Relaxed structures from a DFT study of these cases:
- tetrakis(ethylmethylamido)hafnium adsorbed on a full inhibitor layer of butanethiol (bound by BuSH → C4H9S* + ½ H2; 6.1 per nm²) on bare Cu(111)
- the reaction [C4H9S]* + Hf(NEtMe)4 → NEtMe* + [C4H9S]Hf(NEtMe)3* (Hf(NEtMe)4 = tetrakis(ethylmethylamido)hafnium) at a full inhibitor layer of butanethiol (bound by BuSH → C4H9S* + ½ H2; 6.1 per nm²) on bare Cu(111)
- the reaction Hf(NEtMe)4 → Hf(NEtMe)3* + NEtMe* (Hf(NEtMe)4 = tetrakis(ethylmethylamido)hafnium) at a full inhibitor layer of butanethiol (bound by BuSH → C4H9S* + ½ H2; 6.1 per nm²) on bare Cu(111)
- the reaction Hf(NEtMe)4 → C12H31HfN4* + H* (by C-H scission; Hf(NEtMe)4 = tetrakis(ethylmethylamido)hafnium) at a full inhibitor layer of butanethiol (bound by BuSH → C4H9S* + ½ H2; 6.1 per nm²) on bare Cu(111)
- tetrakis(ethylmethylamido)hafnium adsorbed on a full inhibitor layer of butanethiol (bound by BuSH → C4H9S* + ½ H2; 6.1 per nm²), less one molecule per cell, on bare Cu(111)
- the reaction Hf(NEtMe)4 → C12H31HfN4* + H* (by C-H scission; Hf(NEtMe)4 = tetrakis(ethylmethylamido)hafnium) at a full inhibitor layer of butanethiol (bound by BuSH → C4H9S* + ½ H2; 6.1 per nm²), less one molecule per cell, on bare Cu(111)
- the reaction [C4H9S]* + Hf(NEtMe)4 → NEtMe* + [C4H9S]Hf(NEtMe)3* (Hf(NEtMe)4 = tetrakis(ethylmethylamido)hafnium) at a full inhibitor layer of butanethiol (bound by BuSH → C4H9S* + ½ H2; 6.1 per nm²), less one molecule per cell, on bare Cu(111)
- the reaction Hf(NEtMe)4 → Hf(NEtMe)3* + NEtMe* (Hf(NEtMe)4 = tetrakis(ethylmethylamido)hafnium) at a full inhibitor layer of butanethiol (bound by BuSH → C4H9S* + ½ H2; 6.1 per nm²), less one molecule per cell, on bare Cu(111)

They can include metastable forms and reference structures, such as a clean host or a free molecule. Learned potentials proposed many of the starting structures, and made any amorphous part.

A slab (C44Cu108H104HfN4S8), relaxed in r2SCAN+rVV10 with the first 54 atoms held:
269
Lattice="13.0813 0 0 -6.5407 11.3288 0 0 0 35" pbc="T T F"
Cu 2.907 0 6
Cu 7.267 0 6
Cu 11.628 0 6
Cu 0.727 1.259 6
Cu 5.087 1.259 6
Cu 9.448 1.259 6
Cu -1.454 2.518 6
Cu 2.907 2.518 6
Cu 7.267 2.518 6
Cu 0.727 3.776 6
Cu 5.087 3.776 6
Cu 9.448 3.776 6
Cu -1.454 5.035 6
Cu 2.907 5.035 6
Cu 7.267 5.035 6
Cu -3.634 6.294 6
Cu 0.727 6.294 6
Cu 5.087 6.294 6
Cu -1.454 7.553 6
Cu 2.907 7.553 6
Cu 7.267 7.553 6
Cu -3.634 8.811 6
Cu 0.727 8.811 6
Cu 5.087 8.811 6
Cu -5.814 10.07 6
Cu -1.453 10.07 6
Cu 2.907 10.07 6
Cu 1.454 0 8.055
Cu 5.814 0 8.055
Cu 10.174 0 8.055
Cu -0.727 1.259 8.055
Cu 3.634 1.259 8.055
Cu 7.994 1.259 8.055
Cu 1.454 2.518 8.055
Cu 5.814 2.518 8.055
Cu 10.174 2.518 8.055
Cu -0.727 3.776 8.055
Cu 3.634 3.776 8.055
Cu 7.994 3.776 8.055
Cu -2.907 5.035 8.055
Cu 1.454 5.035 8.055
Cu 5.814 5.035 8.055
Cu -0.727 6.294 8.055
Cu 3.634 6.294 8.055
Cu 7.994 6.294 8.055
Cu -2.907 7.553 8.055
Cu 1.454 7.553 8.055
Cu 5.814 7.553 8.055
Cu -5.087 8.811 8.055
Cu -0.727 8.811 8.055
Cu 3.634 8.811 8.055
Cu -2.907 10.07 8.055
Cu 1.454 10.07 8.055
Cu 5.814 10.07 8.055
Cu 2.171 1.25 10.139
Cu 6.528 1.244 10.135
Cu 10.887 1.248 10.139
Cu -0.009 2.505 10.076
Cu 4.358 2.524 10.116
Cu 8.717 2.519 10.1
Cu 2.183 3.749 10.096
Cu 6.523 3.746 10.107
Cu 10.894 3.749 10.102
Cu -0.038 5.024 10.09
Cu 4.356 5.025 10.105
Cu 8.718 5.024 10.104
Cu -2.189 6.299 10.098
Cu 2.183 6.299 10.093
Cu 6.522 6.302 10.107
Cu -0.007 7.543 10.074
Cu 4.361 7.523 10.115
Cu 8.718 7.529 10.099
Cu -2.191 8.802 10.135
Cu 2.174 8.802 10.135
Cu 6.53 8.806 10.133
Cu -4.359 10.067 10.09
Cu 0.004 10.064 10.097
Cu 4.364 10.067 10.092
Cu -2.177 11.315 10.094
Cu 2.183 11.313 10.095
Cu 6.545 11.314 10.101
Cu 5.088 1.278 12.149
Cu 9.453 1.264 12.148
Cu 0.722 3.804 12.095
Cu -1.45 5.028 12.141
Cu 2.864 5.028 12.102
Cu 7.279 5.027 12.074
Cu 0.725 6.25 12.093
Cu -3.626 8.795 12.139
Cu 0.734 8.766 12.142
Cu 5.088 8.777 12.142
Cu -5.804 10.121 12.142
Cu -1.443 10.118 12.14
Cu 2.917 10.114 12.136
Cu -3.627 11.272 12.133
Cu 0.736 11.26 12.139
Cu 5.099 11.267 12.145
Cu 0.728 1.289 12.154
Cu -1.433 2.568 12.158
Cu 2.876 2.601 12.189
Cu 7.267 2.58 12.159
Cu 9.464 3.744 12.166
Cu 5.095 3.779 12.207
Cu -3.616 6.313 12.168
Cu 5.096 6.276 12.21
Cu -1.431 7.485 12.15
Cu 2.88 7.454 12.181
Cu 7.268 7.475 12.156
S 3.557 1.238 13.895
S 12.28 1.25 13.92
S 7.91 1.252 13.896
S -0.79 8.811 13.901
S 3.552 8.818 13.89
S 7.924 8.805 13.893
S 9.958 5.025 13.997
S 4.96 5.025 14.106
H -1.062 4.143 14.932
H 7.059 4.11 14.913
H -1.072 5.922 14.935
H 7.097 5.879 14.881
C -1.666 5.029 15.149
C 6.486 5.012 15.15
H 9.759 0.493 15.239
H -3.421 7.847 15.242
H 5.288 7.86 15.238
H -3.313 9.617 15.208
H 1.051 9.62 15.226
H 5.413 9.629 15.178
H 1.029 0.467 15.275
H 5.375 0.463 15.262
H 0.936 2.233 15.275
H 5.263 2.234 15.252
H 9.589 2.257 15.282
H 0.958 7.855 15.257
C -3.996 8.773 15.331
C 0.371 8.773 15.341
C 4.724 8.793 15.321
C 0.348 1.317 15.371
C 4.69 1.309 15.356
C 9.045 1.311 15.356
C 8.247 1.203 16.642
C 3.896 1.268 16.648
C -2.205 5.027 16.566
C 6.095 5.048 16.618
H -1.158 8.02 16.641
C -4.774 8.844 16.631
C -0.424 8.834 16.629
C 3.969 8.893 16.631
H 3.359 9.806 16.631
H 7.702 0.251 16.653
H 3.261 0.373 16.655
H 12.025 0.359 16.676
C -0.449 1.272 16.661
H 7.483 1.988 16.665
H -1.159 2.107 16.684
H 3.218 2.128 16.683
H 10.243 4.143 16.706
H -2.869 5.89 16.692
H 7.582 8.024 16.668
H 3.266 8.056 16.717
H -5.361 9.77 16.652
H -1.006 9.763 16.651
H 5.426 4.207 16.84
H 5.509 5.955 16.815
H 7.887 4.1 17.339
H 7.971 5.843 17.312
H -0.465 4.201 17.545
C 7.305 5.005 17.546
H -0.512 5.952 17.523
C -1.137 5.061 17.651
H 5.647 9.702 17.714
H 5.502 0.435 17.819
H 9.907 0.534 17.834
H 1.037 7.819 17.835
H -3.273 7.864 17.821
C 4.905 8.907 17.837
H -3.139 9.606 17.805
H 1.169 0.499 17.853
C 0.438 1.314 17.902
C 4.79 1.266 17.885
C 9.129 1.302 17.883
H 1.026 2.24 17.901
H 5.398 2.177 17.894
H 9.658 2.262 17.874
H 5.475 7.971 17.864
C 0.451 8.744 17.874
C -3.865 8.786 17.854
H 1.182 9.561 17.87
H 3.587 5.928 18.603
C 6.917 5.046 19.018
C -1.773 5.064 19.036
H -2.455 5.912 19.146
C 4.161 9.093 19.149
H 3.429 0.232 19.227
H 7.812 0.206 19.219
H 12.144 0.282 19.226
C -0.36 1.21 19.195
C 4.003 1.163 19.185
C 8.342 1.163 19.18
H -2.361 4.155 19.198
H 1.19 5.601 19.152
H -1.089 7.958 19.179
C -0.374 8.786 19.151
C -4.632 8.852 19.168
H -0.948 9.716 19.216
H -5.227 9.767 19.234
H 3.63 10.048 19.171
H -1.066 2.04 19.288
H 3.291 1.987 19.281
H 7.594 1.955 19.272
H 6.265 4.207 19.278
H 6.369 5.963 19.252
H 7.764 8.006 19.264
H 3.418 8.306 19.289
H 3.389 4.439 19.518
C 3.297 5.525 19.578
H 7.795 5.003 19.667
H -1.029 5.133 19.831
C 1.877 5.953 19.939
H 1.817 7.046 19.923
H -3.954 8.832 20.025
H 4.84 9.069 20.006
H 0.293 1.227 20.071
H 4.664 1.184 20.056
H 8.997 1.217 20.053
H 0.242 8.717 20.05
H 4.009 5.884 20.325
H 0.543 3.722 20.468
H 2.138 3.479 21.193
N 1.418 5.493 21.237
H 2.089 9.606 21.162
C 1.206 4.056 21.28
H -1.227 6.684 21.453
H -2.959 6.762 21.731
H -1.132 9.997 21.71
H 0.3 11.027 21.663
H 2.924 8.199 21.806
C 2.275 9.042 22.087
H 0.736 3.767 22.226
C -1.988 6.849 22.223
C -0.42 10.546 22.329
H -1.882 7.871 22.591
N 1.064 8.563 22.725
H 2.866 9.687 22.757
H 5.58 0.006 22.858
H 3.343 4.458 22.948
H -2.134 4.837 22.986
Hf 1.123 6.538 22.973
C 0.27 9.616 23.325
C -1.864 5.842 23.355
C 3.578 4.917 23.909
H 4.626 5.252 23.87
N -0.535 5.826 23.944
H -0.485 9.153 23.968
H 0.908 10.225 23.989
H -2.607 6.084 24.132
N 2.678 6.02 24.195
H 3.519 4.137 24.683
H -0.825 3.979 24.948
C -0.511 5.016 25.147
H 2.275 8.628 25.127
C 3.009 6.62 25.474
H 4.066 6.936 25.479
H 0.495 4.984 25.569
H 1.071 7.535 25.82
C 2.131 7.807 25.83
H -1.192 5.415 25.913
H 2.926 5.856 26.266
H 2.37 8.168 26.832

A slab (C44Cu108H104HfN4S8), relaxed in r2SCAN+rVV10 with the first 54 atoms held:
269
Lattice="13.0813 0 0 -6.5407 11.3288 0 0 0 35" pbc="T T F"
Cu 2.907 0 6
Cu 7.267 0 6
Cu 11.628 0 6
Cu 0.727 1.259 6
Cu 5.087 1.259 6
Cu 9.448 1.259 6
Cu -1.454 2.518 6
Cu 2.907 2.518 6
Cu 7.267 2.518 6
Cu 0.727 3.776 6
Cu 5.087 3.776 6
Cu 9.448 3.776 6
Cu -1.454 5.035 6
Cu 2.907 5.035 6
Cu 7.267 5.035 6
Cu -3.634 6.294 6
Cu 0.727 6.294 6
Cu 5.087 6.294 6
Cu -1.454 7.553 6
Cu 2.907 7.553 6
Cu 7.267 7.553 6
Cu -3.634 8.811 6
Cu 0.727 8.811 6
Cu 5.087 8.811 6
Cu -5.814 10.07 6
Cu -1.453 10.07 6
Cu 2.907 10.07 6
Cu 1.454 0 8.055
Cu 5.814 0 8.055
Cu 10.174 0 8.055
Cu -0.727 1.259 8.055
Cu 3.634 1.259 8.055
Cu 7.994 1.259 8.055
Cu 1.454 2.518 8.055
Cu 5.814 2.518 8.055
Cu 10.174 2.518 8.055
Cu -0.727 3.776 8.055
Cu 3.634 3.776 8.055
Cu 7.994 3.776 8.055
Cu -2.907 5.035 8.055
Cu 1.454 5.035 8.055
Cu 5.814 5.035 8.055
Cu -0.727 6.294 8.055
Cu 3.634 6.294 8.055
Cu 7.994 6.294 8.055
Cu -2.907 7.553 8.055
Cu 1.454 7.553 8.055
Cu 5.814 7.553 8.055
Cu -5.087 8.811 8.055
Cu -0.727 8.811 8.055
Cu 3.634 8.811 8.055
Cu -2.907 10.07 8.055
Cu 1.454 10.07 8.055
Cu 5.814 10.07 8.055
Cu 2.169 1.249 10.141
Cu 6.528 1.243 10.135
Cu 10.886 1.246 10.14
Cu -0.01 2.504 10.076
Cu 4.357 2.524 10.116
Cu 8.716 2.517 10.101
Cu 2.183 3.748 10.095
Cu 6.523 3.744 10.107
Cu 10.892 3.748 10.099
Cu -0.039 5.023 10.09
Cu 4.355 5.024 10.105
Cu 8.717 5.023 10.104
Cu -2.191 6.298 10.097
Cu 2.183 6.299 10.093
Cu 6.522 6.301 10.105
Cu -0.008 7.541 10.073
Cu 4.359 7.522 10.116
Cu 8.718 7.528 10.099
Cu -2.192 8.802 10.133
Cu 2.173 8.801 10.136
Cu 6.53 8.805 10.133
Cu -4.36 10.066 10.091
Cu 0.003 10.064 10.096
Cu 4.364 10.066 10.094
Cu -2.179 11.315 10.093
Cu 2.183 11.312 10.095
Cu 6.544 11.313 10.103
Cu 5.087 1.278 12.148
Cu 0.722 3.803 12.094
Cu -1.451 5.026 12.138
Cu 2.863 5.026 12.102
Cu 7.278 5.024 12.073
Cu 0.724 6.248 12.092
Cu -1.433 7.48 12.145
Cu -3.625 8.792 12.138
Cu 0.729 8.765 12.141
Cu 5.09 8.776 12.141
Cu -5.805 10.118 12.141
Cu -1.443 10.119 12.135
Cu 2.915 10.111 12.135
Cu -3.628 11.269 12.136
Cu 0.736 11.259 12.14
Cu 0.724 1.288 12.158
Cu 9.452 1.261 12.15
Cu -1.434 2.569 12.151
Cu 2.875 2.598 12.189
Cu 7.266 2.577 12.161
Cu 9.463 3.741 12.166
Cu 5.092 3.777 12.207
Cu -3.618 6.307 12.169
Cu 5.095 6.274 12.208
Cu 2.877 7.453 12.184
Cu 7.267 7.47 12.155
Cu 5.097 11.264 12.151
S 3.559 1.233 13.894
S 7.913 1.247 13.9
S 12.263 1.254 13.921
S -0.817 8.8 13.894
S 3.565 8.809 13.888
S 7.929 8.787 13.889
S 9.994 5.017 13.997
S 4.976 5.024 14.107
H -1.015 4.129 14.903
H 7.09 4.103 14.867
H -1.032 5.907 14.926
H 7.12 5.872 14.867
C -1.621 5.01 15.136
C 6.516 4.998 15.129
H 5.39 0.452 15.242
H 9.764 0.5 15.246
H -3.462 7.762 15.247
H 0.93 7.802 15.223
H 5.261 7.798 15.244
H -3.3 9.528 15.235
H 1.05 9.566 15.21
H 5.425 9.565 15.21
H 1.015 0.436 15.253
H 0.915 2.201 15.305
H 5.236 2.219 15.289
H 9.56 2.259 15.317
C -4.01 8.704 15.341
C 0.357 8.728 15.321
C 4.716 8.741 15.333
C 0.331 1.28 15.374
C 4.684 1.278 15.361
C 9.033 1.302 15.372
H 7.705 0.193 16.642
H 3.296 0.252 16.636
H 12.014 0.275 16.649
C 3.889 1.175 16.648
C -2.136 4.99 16.562
C 6.151 5.003 16.603
H -1.176 7.989 16.624
C -4.799 8.786 16.633
C -0.426 8.789 16.615
C 3.943 8.839 16.633
H 3.351 9.763 16.634
C -0.467 1.193 16.661
C 8.231 1.156 16.651
H 7.452 1.926 16.686
H 3.172 2.002 16.7
H 11.897 2.022 16.706
H 10.336 4.092 16.712
H -2.816 5.838 16.703
H 3.224 8.014 16.694
H 7.531 7.989 16.655
H -5.356 9.73 16.659
H -0.989 9.729 16.655
H 5.497 4.15 16.822
H 5.558 5.899 16.827
H 7.979 4.076 17.253
H 8.02 5.821 17.284
H -0.358 4.201 17.499
C 7.381 4.959 17.504
H -0.44 5.95 17.471
C -1.044 5.049 17.621
H 1.162 0.41 17.83
H 5.532 0.398 17.807
H 9.904 0.501 17.835
H -3.347 7.742 17.828
H 1.028 7.729 17.791
C 0.462 8.666 17.846
H -3.144 9.477 17.823
H 1.21 9.466 17.843
H 5.623 9.595 17.75
C 0.417 1.209 17.904
C 4.781 1.191 17.888
C 9.106 1.248 17.898
H 0.987 2.146 17.934
H 5.342 2.132 17.915
H 9.61 2.221 17.916
H 5.399 7.868 17.888
C -3.902 8.687 17.863
C 4.856 8.819 17.855
H 3.757 5.886 18.596
C 7.027 4.942 18.985
C -1.637 5.045 19.025
H 1.351 5.45 18.988
H -2.359 5.86 19.142
C -0.343 8.71 19.135
H 3.475 0.063 19.208
H 7.814 0.086 19.204
H 12.138 0.11 19.188
C -0.381 1.047 19.191
C 3.995 1.025 19.182
C 8.319 1.056 19.189
H -2.175 4.112 19.217
H 6.4 4.081 19.231
H -1.088 7.91 19.158
H 7.674 7.966 19.247
C -4.678 8.776 19.17
C 4.095 9.019 19.158
H -5.225 9.72 19.241
H -0.878 9.659 19.231
H 3.592 9.989 19.179
H 3.238 1.806 19.283
H 7.552 1.827 19.298
H 11.98 1.862 19.313
H 6.466 5.838 19.265
H 3.327 8.254 19.279
H 3.571 4.337 19.409
C 3.433 5.414 19.528
H 7.922 4.896 19.61
H -0.874 5.162 19.798
C 1.98 5.765 19.837
H 1.879 6.855 19.896
H 0.286 8.595 20.019
H -4.012 8.71 20.034
H 4.759 8.967 20.024
H 0.269 1.043 20.069
H 4.648 1.073 20.057
H 8.971 1.106 20.066
H 0.679 3.477 20.119
H 4.091 5.751 20.334
H 2.245 3.211 20.899
C 1.295 3.757 20.988
N 1.469 5.194 21.069
H 1.87 9.493 21.282
H -1.382 9.417 21.684
H -1.723 3.816 21.814
H 9.825 4.699 21.791
H -0.109 10.633 21.82
H 0.789 3.379 21.882
H 2.859 8.164 21.872
H -1.446 6.306 22.129
C 2.089 8.888 22.173
C -2.411 4.409 22.419
C -0.79 10 22.392
N 0.93 8.199 22.709
Hf 1.13 6.174 22.839
H 2.549 9.553 22.919
H -1.464 10.655 22.948
C -1.709 5.646 22.975
H 3.219 3.986 23.143
H 10.286 3.779 23.222
C -0.036 9.077 23.346
H -2.421 6.225 23.587
H 4.609 4.905 23.734
N -0.5 5.374 23.74
H -0.758 8.456 23.885
C 3.564 4.635 23.952
N 2.723 5.813 24.049
H 0.476 9.692 24.107
H -1.053 3.579 24.74
H 3.566 4.038 24.873
C -0.72 4.606 24.943
H 4.26 6.979 24.881
H 2.659 7.714 24.89
C 3.19 6.768 25.044
H 0.207 4.543 25.513
H -1.483 5.073 25.585
C 2.981 6.32 26.488
H 3.524 5.399 26.706
H 1.92 6.143 26.68
H 3.333 7.085 27.183

A slab (C32Cu108H72S8), relaxed in r2SCAN+rVV10 with the first 54 atoms held:
220
Lattice="13.0813 0 0 -6.5407 11.3288 0 0 0 27.5" pbc="T T F"
Cu 2.907 0 6
Cu 7.267 0 6
Cu 11.628 0 6
Cu 0.727 1.259 6
Cu 5.087 1.259 6
Cu 9.448 1.259 6
Cu -1.454 2.518 6
Cu 2.907 2.518 6
Cu 7.267 2.518 6
Cu 0.727 3.776 6
Cu 5.087 3.776 6
Cu 9.448 3.776 6
Cu -1.454 5.035 6
Cu 2.907 5.035 6
Cu 7.267 5.035 6
Cu -3.634 6.294 6
Cu 0.727 6.294 6
Cu 5.087 6.294 6
Cu -1.454 7.553 6
Cu 2.907 7.553 6
Cu 7.267 7.553 6
Cu -3.634 8.811 6
Cu 0.727 8.811 6
Cu 5.087 8.811 6
Cu -5.814 10.07 6
Cu -1.453 10.07 6
Cu 2.907 10.07 6
Cu 1.454 0 8.055
Cu 5.814 0 8.055
Cu 10.174 0 8.055
Cu -0.727 1.259 8.055
Cu 3.634 1.259 8.055
Cu 7.994 1.259 8.055
Cu 1.454 2.518 8.055
Cu 5.814 2.518 8.055
Cu 10.174 2.518 8.055
Cu -0.727 3.776 8.055
Cu 3.634 3.776 8.055
Cu 7.994 3.776 8.055
Cu -2.907 5.035 8.055
Cu 1.454 5.035 8.055
Cu 5.814 5.035 8.055
Cu -0.727 6.294 8.055
Cu 3.634 6.294 8.055
Cu 7.994 6.294 8.055
Cu -2.907 7.553 8.055
Cu 1.454 7.553 8.055
Cu 5.814 7.553 8.055
Cu -5.087 8.811 8.055
Cu -0.727 8.811 8.055
Cu 3.634 8.811 8.055
Cu -2.907 10.07 8.055
Cu 1.454 10.07 8.055
Cu 5.814 10.07 8.055
Cu 6.552 1.228 10.087
Cu 2.186 1.258 10.126
Cu 10.88 1.269 10.118
Cu -0.018 2.516 10.054
Cu 4.341 2.494 10.101
Cu 8.728 2.516 10.102
Cu 2.184 3.724 10.103
Cu 6.503 3.748 10.116
Cu 10.894 3.757 10.116
Cu 4.354 5.001 10.145
Cu 8.69 5.023 10.147
Cu -0.063 5.053 10.064
Cu -2.204 6.301 10.101
Cu 2.184 6.272 10.092
Cu 6.531 6.285 10.118
Cu -0.003 7.55 10.081
Cu 4.369 7.517 10.114
Cu 8.715 7.542 10.101
Cu -2.183 8.802 10.13
Cu 2.179 8.785 10.14
Cu 6.544 8.806 10.132
Cu 4.364 10.049 10.06
Cu -4.342 10.09 10.109
Cu 0.021 10.075 10.119
Cu -6.518 11.327 10.09
Cu -2.18 11.305 10.102
Cu 2.196 11.303 10.114
Cu 0.642 3.877 11.999
Cu 5.104 11.311 12.039
Cu 5.216 1.212 12.07
Cu 0.728 1.311 12.095
Cu 7.299 2.499 12.091
Cu 2.843 4.928 12.138
Cu 0.715 6.262 12.098
Cu -1.44 7.49 12.147
Cu -3.616 8.843 12.133
Cu 5.118 8.807 12.136
Cu -1.427 10.105 12.146
Cu 2.955 10.068 12.126
Cu -5.794 10.177 12.148
Cu 2.938 0.066 12.193
Cu 9.5 1.262 12.198
Cu -1.439 2.506 12.201
Cu 4.972 3.62 12.206
Cu 9.45 3.715 12.174
Cu -1.492 5.037 12.161
Cu 7.234 4.966 12.185
Cu -3.65 6.339 12.159
Cu 5.063 6.271 12.193
Cu 2.876 7.388 12.164
Cu 7.255 7.482 12.152
Cu 0.744 8.775 12.159
Cu 0.782 11.311 12.208
Cu 2.2 2.847 13.379
S 3.874 1.546 13.771
S 3.615 8.676 13.859
S -0.81 8.784 13.918
S 7.969 8.813 13.873
S 5.771 5.024 13.967
S 10.062 5.082 13.952
S 8.524 0.519 14.082
S -0.025 2.3 14.07
H 12.002 0.161 14.326
C 12.614 0.76 15.011
H 7.043 2.246 14.973
H 0.457 0.21 15.2
H -1.019 4.521 15.191
H -1.357 6.269 15.216
H 5.432 9.421 15.241
H 1.071 9.497 15.244
C 7.996 1.809 15.287
H 8.753 2.599 15.265
C -1.797 5.275 15.334
H 7.233 6.407 15.279
H 0.828 7.741 15.339
H 5.24 7.667 15.301
H -3.225 9.385 15.261
H 7.655 4.701 15.431
C 6.822 5.407 15.441
H -3.621 7.668 15.355
C 4.703 8.616 15.351
C -4.046 8.676 15.379
C 0.324 8.711 15.38
H 5.069 0.361 15.461
C 4.392 1.219 15.496
H 4.956 2.103 15.806
H 2.72 0.033 16.068
H 11.035 1.768 16.051
H 2.445 1.757 16.214
C 11.843 1.062 16.28
C 3.188 0.968 16.385
H 3.259 9.661 16.534
H 11.35 0.134 16.599
H 7.103 0.404 16.647
C 3.881 8.762 16.616
C -4.856 8.928 16.636
H -5.3 9.93 16.599
H -0.973 9.865 16.643
C 7.908 1.15 16.655
H 10.116 4.121 16.716
C -2.507 5.117 16.667
C 6.021 5.302 16.724
H -3.336 5.832 16.727
H 5.171 5.994 16.699
H 3.189 7.917 16.705
H -1.276 8.144 16.701
H 7.38 8.234 16.671
C -0.473 8.889 16.659
H 8.834 0.592 16.839
H 5.581 4.301 16.787
H 0.064 2.545 17.128
C -0.385 1.591 17.423
H 0.45 0.901 17.596
H 6.791 2.731 17.59
C 7.685 2.134 17.793
H 8.522 2.84 17.82
H -1.058 6.265 17.771
H -3.163 9.479 17.836
H 5.462 9.682 17.753
C 3.541 0.915 17.873
H -0.807 4.536 17.856
H 7.749 4.907 17.943
C -1.583 5.309 17.867
H 7.284 6.586 17.9
H -3.576 7.786 17.931
H 0.919 7.822 17.907
H 5.365 7.949 17.947
C -4.011 8.791 17.897
C 0.394 8.785 17.91
C 4.754 8.853 17.865
H 1.173 9.554 17.872
H 4.436 0.297 18.013
H 4.556 2.834 17.975
C 6.88 5.571 17.957
H 2.736 0.408 18.412
H 2.852 2.896 18.41
C 3.76 2.291 18.486
H 11.01 2.378 18.528
C 11.887 1.75 18.702
H 6.696 0.763 19.149
H 11.528 0.779 19.056
C 7.549 1.446 19.144
C 3.941 9.042 19.138
H 3.348 9.959 19.09
C -2.34 5.272 19.189
H -3.071 6.082 19.247
C -0.412 8.928 19.193
C -4.798 9.056 19.174
H -0.941 9.885 19.22
H -5.25 10.052 19.157
H 10.194 4.333 19.306
C 6.12 5.391 19.264
H 5.239 6.038 19.303
H -1.164 8.139 19.278
H 3.247 8.211 19.289
H 7.471 8.335 19.299
H 8.442 0.86 19.375
H 5.774 4.361 19.377
H -0.612 2.206 19.505
H 4.033 2.222 19.54
H 7.404 2.168 19.951
H -1.666 5.37 20.043
H 4.586 9.106 20.018
H 6.748 5.628 20.126
H 0.229 8.879 20.076
H -4.157 8.995 20.056
